Relaxed surfaces of ZrN (P63/mmc)

Miller indices refer to the conventional cell with roughly a = 3.2 Å, c = 10.8 Å. A slab's termination, or an adsorbate's site, needn't be the most stable one. Unless it was free, the lattice is the bulk crystal's, which may come from another functional.

A (10-10) slab (16 N and 16 Zr atoms), relaxed in RPBE:
32
Lattice="3.2371 0 0 0 10.8678 0 0 0 27.148" pbc="T T F"
Zr 1.619 2.717 7.748
N 0 1.284 8.427
N 0 4.15 8.427
Zr 1.619 0.094 9.459
Zr 1.619 5.34 9.459
N 0 6.696 10.273
N 0 9.606 10.273
Zr 0 2.717 10.357
Zr 1.619 8.151 11.115
N 1.619 1.294 11.254
N 1.619 4.14 11.254
Zr 0 5.465 12.201
Zr 0 10.836 12.201
N 1.619 6.761 13.074
N 1.619 9.541 13.074
Zr 1.619 2.717 13.153
Zr 0 8.151 13.995
N 0 1.327 14.074
N 0 4.107 14.074
Zr 1.619 0.032 14.947
Zr 1.619 5.402 14.947
N 0 6.728 15.894
N 0 9.574 15.894
Zr 0 2.717 16.033
Zr 1.619 8.151 16.791
N 1.619 1.262 16.875
N 1.619 4.172 16.875
Zr 0 5.528 17.689
Zr 0 10.774 17.689
N 1.619 6.718 18.721
N 1.619 9.584 18.721
Zr 0 8.151 19.4

A (10-10) slab with H added as an adsorbate (1 H, 32 N and 32 Zr atoms), relaxed in RPBE with the first 32 atoms held:
65
Lattice="6.4742 0 0 0 10.8678 0 0 0 27.148" pbc="T T F"
Zr 1.619 2.717 6.498
Zr 4.856 2.717 6.498
N 0 1.284 7.177
N 3.237 1.284 7.177
N 0 4.15 7.177
N 3.237 4.15 7.177
Zr 1.619 0.094 8.209
Zr 4.856 0.094 8.209
Zr 1.619 5.34 8.209
Zr 4.856 5.34 8.209
N 0 6.696 9.023
N 3.237 6.696 9.023
N 0 9.606 9.023
N 3.237 9.606 9.023
Zr 0 2.717 9.107
Zr 3.237 2.717 9.107
Zr 1.619 8.151 9.865
Zr 4.856 8.151 9.865
N 1.619 1.294 10.004
N 4.856 1.294 10.004
N 1.619 4.14 10.004
N 4.856 4.14 10.004
Zr 0 5.465 10.951
Zr 3.237 5.465 10.951
Zr 0 10.836 10.951
Zr 3.237 10.836 10.951
N 1.619 6.761 11.824
N 4.856 6.761 11.824
N 1.619 9.541 11.824
N 4.856 9.541 11.824
Zr 1.619 2.717 11.903
Zr 4.856 2.717 11.903
Zr 3.239 8.151 12.743
Zr 6.473 8.151 12.743
N 3.238 1.326 12.825
N 6.473 1.326 12.825
N 3.238 4.108 12.825
N 6.473 4.108 12.825
Zr 1.619 0.032 13.691
Zr 4.856 0.026 13.698
Zr 1.619 5.402 13.691
Zr 4.856 5.408 13.698
N 0.005 6.731 14.642
N 3.232 6.731 14.642
N 0.005 9.571 14.642
N 3.232 9.571 14.642
Zr 3.239 2.717 14.785
Zr 6.472 2.717 14.785
Zr 1.619 8.151 15.531
Zr 4.856 8.151 15.547
N 1.619 1.257 15.632
N 4.856 1.257 15.631
N 1.619 4.177 15.632
N 4.856 4.177 15.631
Zr 0.007 5.536 16.435
Zr 3.23 5.536 16.435
Zr 0.007 10.766 16.435
Zr 3.23 10.766 16.435
N 4.856 6.718 17.403
N 4.856 9.584 17.403
N 1.619 6.728 17.489
N 1.619 9.574 17.489
Zr 3.277 8.151 18.205
Zr 6.434 8.151 18.205
H 4.856 8.151 19.641

A (10-10) slab with H added as an adsorbate (1 H, 32 N and 32 Zr atoms), relaxed in RPBE with the first 32 atoms held:
65
Lattice="6.4742 0 0 0 10.8678 0 0 0 27.148" pbc="T T F"
Zr 1.619 2.717 6.498
Zr 4.856 2.717 6.498
N 0 1.284 7.177
N 3.237 1.284 7.177
N 0 4.15 7.177
N 3.237 4.15 7.177
Zr 1.619 0.094 8.209
Zr 4.856 0.094 8.209
Zr 1.619 5.34 8.209
Zr 4.856 5.34 8.209
N 0 6.696 9.023
N 3.237 6.696 9.023
N 0 9.606 9.023
N 3.237 9.606 9.023
Zr 0 2.717 9.107
Zr 3.237 2.717 9.107
Zr 1.619 8.151 9.865
Zr 4.856 8.151 9.865
N 1.619 1.294 10.004
N 4.856 1.294 10.004
N 1.619 4.14 10.004
N 4.856 4.14 10.004
Zr 0 5.465 10.951
Zr 3.237 5.465 10.951
Zr 0 10.836 10.951
Zr 3.237 10.836 10.951
N 1.619 6.761 11.824
N 4.856 6.761 11.824
N 1.619 9.541 11.824
N 4.856 9.541 11.824
Zr 1.619 2.717 11.903
Zr 4.856 2.717 11.903
Zr 0 8.151 12.747
Zr 3.237 8.151 12.741
N 0 1.326 12.828
N 3.237 1.325 12.824
N 0 4.108 12.828
N 3.237 4.109 12.825
Zr 1.617 0.03 13.699
Zr 4.857 0.03 13.699
Zr 1.617 5.404 13.699
Zr 4.857 5.404 13.699
N 0 6.728 14.641
N 3.237 6.732 14.631
N 0 9.574 14.641
N 3.237 9.57 14.631
Zr 0 2.717 14.79
Zr 3.237 2.717 14.784
Zr 1.627 8.151 15.53
Zr 4.847 8.151 15.53
N 1.619 1.258 15.632
N 4.855 1.258 15.632
N 1.619 4.176 15.632
N 4.856 4.176 15.632
Zr 0 5.54 16.443
Zr 3.237 5.532 16.428
Zr 0 10.761 16.443
Zr 3.237 10.771 16.429
N 1.621 6.734 17.458
N 4.853 6.734 17.458
N 1.621 9.568 17.458
N 4.853 9.568 17.458
Zr 3.237 8.151 18.132
Zr 0 8.151 18.22
H 0 8.149 20.181
